Relaxed crystal structures

ZnIn2GeN4 (I-42m), relaxed in HSE06:
{"group": "I-42m", "cell": {"a": 4.774, "c": 9.363}, "sites": [["Zn", "2a", 0, 0, 0], ["In", "4d", 0, 0.5, 0.25], ["Ge", "2b", 0, 0, 0.5], ["N", "8i", 0.2307, 0.2307, 0.3887]]}
